Relaxed structures: Zn0.5Cd0.5Se/Zn0.25Cd0.125Mg0.625Se on InP(001)

Each layer is strained to the substrate's lattice, and an alloy is one quasirandom cell.

A superlattice of the two layers (Cd16Mg13Se48Zn19), relaxed in r2SCAN:
96
Lattice="8.3226 0 0 0 8.3226 0 0 0 35.2232" pbc="T T T"
Cd 4.149 0.015 0.82
Zn 8.314 0.027 0.785
Cd -0.001 4.144 0.757
Cd 4.151 4.133 0.767
Se 1.948 0.008 2.291
Se 6.357 0.095 2.255
Se 6.239 4.064 2.363
Se 2.074 4.161 2.401
Zn 6.279 2.046 3.732
Zn 2.04 2.05 3.697
Zn 2.039 6.276 3.7
Cd 6.285 6.276 3.785
Se 4.149 1.959 5
Se 0.011 2.079 5.125
Se 4.023 6.353 5.135
Se 0.143 6.239 5.26
Zn 0.038 0.039 6.533
Zn 4.118 0.038 6.527
Zn 0.037 4.117 6.539
Cd 4.107 4.111 6.534
Se 6.24 0.003 7.803
Se 2.078 0.121 7.936
Se 6.353 4.161 7.926
Se 1.953 4.049 8.063
Zn 2.047 2.045 9.462
Cd 6.296 2.039 9.487
Cd 2.039 6.289 9.468
Cd 6.295 6.287 9.478
Se 4.045 2.086 10.871
Se 0.137 1.957 11.011
Se 4.163 6.223 11.015
Se 0.01 6.345 11.155
Zn 0.055 0.035 12.544
Cd 4.097 0.041 12.535
Cd 0.059 4.104 12.559
Cd 4.092 4.103 12.571
Se 6.349 0.137 13.916
Se 1.967 0.002 14.098
Se 6.24 4.024 14.091
Se 2.073 4.167 14.273
Cd 6.279 6.301 15.417
Zn 2.047 2.027 15.523
Zn 6.276 2.014 15.483
Zn 2.044 6.308 15.547
Se 4.174 1.944 16.799
Se 8.307 2.017 16.899
Se 4.093 6.371 16.894
Se 0.064 6.297 17.001
Zn 4.175 0.03 18.338
Zn 8.308 0.029 18.348
Cd 4.173 4.126 18.285
Mg 8.305 4.124 18.371
Se 6.234 0.064 19.741
Se 2.087 8.305 19.668
Se 2.049 4.211 19.827
Se 6.262 4.101 19.9
Zn 6.221 2.04 21.249
Cd 2.093 2.043 21.302
Mg 2.096 6.302 21.26
Mg 6.23 6.286 21.252
Se 8.196 2.075 22.726
Se 0 6.25 22.71
Se 4.279 2.014 22.779
Se 4.166 6.303 22.766
Mg 4.181 4.166 24.204
Mg 8.304 4.169 24.195
Zn 4.19 8.312 24.195
Mg 8.311 8.318 24.182
Se 2.142 0.008 25.583
Se 6.197 8.314 25.618
Se 2.081 4.162 25.679
Se 6.243 4.165 25.711
Mg 2.096 2.048 27.13
Mg 6.234 2.043 27.135
Mg 2.094 6.283 27.136
Mg 6.236 6.276 27.142
Se 0.002 2.023 28.609
Se 4.166 1.996 28.625
Se 4.176 6.345 28.628
Se 8.315 6.303 28.618
Zn 8.3 0.012 30.029
Mg 8.3 4.155 30.038
Zn 4.189 0.016 30.07
Cd 4.202 4.166 30.134
Se 2.071 8.26 31.356
Se 6.257 0.045 31.465
Se 1.997 4.242 31.558
Se 6.343 4.104 31.675
Cd 2.045 2.023 32.952
Zn 6.274 2.011 32.978
Mg 2.047 6.313 33.018
Mg 6.273 6.294 33.017
Se 4.258 2.053 34.376
Se 4.158 6.256 34.428
Se 8.227 1.958 34.494
Se 8.321 6.374 34.551
